Relaxed structures: SrHfO3/La0.5Y0.5Sc0.25In0.75O3 on SrHfO3(001)

Each layer is strained to the substrate's lattice, and an alloy is one ordered cell. In a superlattice, the layers' middles were held while the interfaces relaxed.

Bulk La0.5Y0.5Sc0.25In0.75O3, strained in its (001) plane, started from a⁻a⁻c⁺ tilts (La0.5Y0.5Sc0.25In0.75O3), relaxed in r2SCAN:
{"group": "P-1", "cell": {"a": 5.78, "b": 5.78, "c": 8.072, "alpha": 90.03, "beta": 90.32, "gamma": 90.0}, "sites": [["In", "1a", 0, 0, 0], ["In", "1b", 0, 0, 0.5], ["In", "1e", 0.5, 0.5, 0], ["La", "2i", 0.49, 0.9487, 0.7496], ["O", "2i", 0.1105, 0.9309, 0.2505], ["O", "2i", 0.1888, 0.6881, 0.9273], ["O", "2i", 0.1962, 0.6862, 0.5631], ["O", "2i", 0.3056, 0.204, 0.559], ["O", "2i", 0.3064, 0.1952, 0.9412], ["O", "2i", 0.3651, 0.4588, 0.2545], ["Sc", "1h", 0.5, 0.5, 0.5], ["Y", "2i", 0.0145, 0.4486, 0.7445]]}

Bulk La0.5Y0.5Sc0.25In0.75O3, strained in its (001) plane, started from a⁻a⁻c⁻ tilts (La0.5Y0.5Sc0.25In0.75O3), relaxed in r2SCAN:
{"group": "P-1", "cell": {"a": 5.78, "b": 5.78, "c": 8.097, "alpha": 90.49, "beta": 90.85, "gamma": 90.0}, "sites": [["In", "1a", 0, 0, 0], ["In", "1b", 0, 0, 0.5], ["In", "1e", 0.5, 0.5, 0], ["La", "2i", 0.4927, 0.9895, 0.2431], ["O", "2i", 0.0617, 0.9071, 0.249], ["O", "2i", 0.1789, 0.3289, 0.5023], ["O", "2i", 0.1809, 0.6829, 0.9128], ["O", "2i", 0.3201, 0.811, 0.5451], ["O", "2i", 0.3255, 0.175, 0], ["O", "2i", 0.413, 0.5545, 0.2525], ["Sc", "1h", 0.5, 0.5, 0.5], ["Y", "2i", 0.0227, 0.5181, 0.2732]]}

A superlattice of the two layers (13 Hf, 8 In, 5 La, 72 O, 3 Sc, 13 Sr and 6 Y atoms), relaxed in r2SCAN:
120
Lattice="5.78 0 0 0 5.78 0 -0.123 0.0123 48.7383" pbc="T T T"
Hf 2.83 2.896 0.008
In 0.016 5.764 0.002
O 4.081 1.285 0.513
O 4.598 4.01 0.534
Y 5.688 2.57 2.011
O 2.161 3.099 2.032
La 2.921 5.54 2.022
O 0.598 0.368 2.052
O 4.642 3.963 3.494
O 4.002 1.187 3.569
Sc 2.893 2.906 4.038
In 5.756 5.777 4.047
O 1.129 1.817 4.546
O 1.768 4.616 4.493
La 2.798 0.307 6.049
O 3.647 2.659 6.018
Y 0.061 3.183 6.007
O 5.112 5.377 6.049
O 1.05 1.807 7.485
O 1.729 4.656 7.598
In 5.735 0.004 8.072
In 2.845 2.894 8.072
O 3.962 1.133 8.547
O 4.641 3.982 8.659
O 0.583 0.405 10.094
Y 5.64 2.599 10.135
O 2.054 3.134 10.127
La 2.892 5.489 10.094
O 3.949 1.186 11.632
O 4.582 3.973 11.6
In 5.713 0.007 12.108
Sc 2.823 2.897 12.108
O 1.064 1.82 12.617
O 1.697 4.608 12.585
La 2.754 0.304 14.123
O 3.592 2.659 14.09
Y 0.006 3.195 14.082
O 5.063 5.389 14.123
O 1.008 1.805 15.549
O 1.673 4.653 15.669
In 5.686 0.013 16.155
In 2.794 2.898 16.16
O 3.904 1.13 16.631
O 4.58 3.997 16.784
O 0.533 0.419 18.177
O 2.004 3.14 18.217
La 2.843 5.495 18.192
Y 5.584 2.613 18.267
O 3.897 1.203 19.731
O 4.514 3.981 19.758
In 5.663 0.027 20.198
Sc 2.732 2.888 20.215
O 0.967 1.842 20.688
O 1.547 4.534 20.686
Y -0.044 3.248 22.092
Sr 2.712 0.245 22.184
O 3.475 2.786 22.243
O 5.128 5.48 22.262
O 1.013 1.761 23.754
O 1.451 4.519 23.856
Hf 5.613 0.056 24.217
Hf 2.787 2.932 24.199
O 3.955 1.249 24.574
O 4.361 4.191 24.619
O 0.307 0.142 26.252
Sr 5.619 2.772 26.27
O 2.344 2.973 26.256
Sr 2.804 5.633 26.308
O 4.038 1.285 28.018
O 4.392 4.178 28.004
Hf 5.663 0.021 28.309
Hf 2.765 2.902 28.305
O 1.144 1.645 28.625
O 1.509 4.538 28.596
Sr 2.736 0.158 30.362
O 3.164 2.827 30.355
Sr 5.687 3.05 30.361
O 5.264 5.708 30.354
O 1.136 1.644 32.109
O 1.508 4.534 32.109
Hf 5.657 0.012 32.406
Hf 2.767 2.902 32.406
O 4.026 1.27 32.704
O 4.398 4.16 32.704
O 0.278 0.098 34.448
Sr 5.626 2.755 34.448
O 2.366 2.988 34.448
Sr 2.798 5.645 34.448
O 4.026 1.27 36.192
O 4.398 4.16 36.192
Hf 5.657 0.012 36.489
Hf 2.767 2.902 36.489
O 1.136 1.644 36.787
O 1.508 4.534 36.787
Sr 2.736 0.159 38.531
O 3.168 2.817 38.531
Sr -0.092 3.049 38.531
O 5.256 5.707 38.531
O 1.132 1.644 40.272
O 1.504 4.534 40.276
Hf 5.653 0.013 40.577
Hf 2.762 2.902 40.573
O 4.019 1.27 40.867
O 4.392 4.16 40.869
O 0.267 0.103 42.615
Sr 5.616 2.756 42.616
O 2.356 2.982 42.616
Sr 2.786 5.649 42.612
O 4.379 4.165 44.34
O 4.011 1.28 44.356
Hf 5.637 0.019 44.667
Hf 2.754 2.912 44.654
O 1.499 4.54 44.943
O 1.121 1.653 44.96
Sr 2.72 0.196 46.648
O 3.171 2.806 46.72
Sr 5.661 3.083 46.683
O 5.2 5.658 46.674
O 1.044 1.811 48.446
O 1.727 4.682 48.464
